Relaxed surfaces of Ca4TeS3 (C2/m)

Miller indices refer to the conventional cell with roughly a = 13.7 Å, b = 4.1 Å, c = 7.2 Å, beta = 100.0°. A slab's termination, or an adsorbate's site, needn't be the most stable one. Unless it was free, the lattice is the bulk crystal's, which may come from another functional.

A (31-1) slab (16 Ca, 12 S and 4 Te atoms), relaxed in r2SCAN+rVV10:
32
Lattice="8.2906 0 0 4.1211 8.2584 0 0 0 24.0568" pbc="T T F"
Te 10.338 6.181 7.239
Ca 0.123 0.079 7.578
S 2.097 2.096 7.656
S 6.2 2.072 7.731
S 6.229 6.194 7.734
Ca 4.069 0.076 7.808
Ca 4.266 4.097 7.777
Ca 8.167 4.052 7.787
Ca 2.158 2.158 10.437
Ca 6.111 2.133 10.597
S 8.263 4.116 10.589
S 4.143 4.17 10.591
Ca 6.299 6.142 10.553
Ca 10.245 6.105 10.573
S 8.281 8.249 10.588
Te 12.397 8.254 10.576
Te 2.069 2.072 13.481
S 6.184 2.077 13.469
Ca 4.22 4.222 13.484
Ca 8.166 4.184 13.504
S 6.202 6.21 13.468
S 10.322 6.156 13.466
Ca 8.354 8.194 13.46
Ca 12.307 8.168 13.619
Ca 6.275 1.992 16.248
S 8.236 4.132 16.323
Ca 10.2 6.229 16.28
Ca 6.299 6.275 16.27
S 8.266 8.255 16.326
S 12.369 8.23 16.401
Ca 1.93 1.989 16.478
Te 4.128 4.146 16.818

A (101) slab (16 Ca, 12 S and 4 Te atoms), relaxed in r2SCAN+rVV10:
32
Lattice="4.1265 0 0 0 16.5434 0 0 0 24.023" pbc="T T F"
Te 2.063 10.352 7.321
Ca 0 0.06 7.63
S 2.063 2.093 7.644
S 2.063 6.094 7.629
Ca 0 8.067 7.703
S 2.063 14.569 7.695
Ca 0 4.075 7.755
Ca 0 12.636 7.756
Ca 2.063 6.225 10.405
Ca 2.063 2.265 10.534
S 0 4.184 10.542
S 0 8.278 10.506
Ca 2.063 10.297 10.525
Te 0 0.006 10.61
S 0 12.34 10.595
Ca 2.063 14.291 10.598
Te 2.063 6.182 13.413
Ca 0 8.441 13.425
S 2.063 10.391 13.428
S 2.063 2.004 13.481
Ca 0 3.923 13.489
Ca 0 12.434 13.498
S 2.063 14.453 13.517
Ca 0 16.506 13.618
Ca 2.063 2.113 16.268
S 0 8.162 16.328
Ca 2.063 10.095 16.267
Ca 2.063 14.664 16.32
S 0 0.094 16.394
S 0 4.094 16.379
Ca 2.063 6.128 16.393
Te 0 12.379 16.702
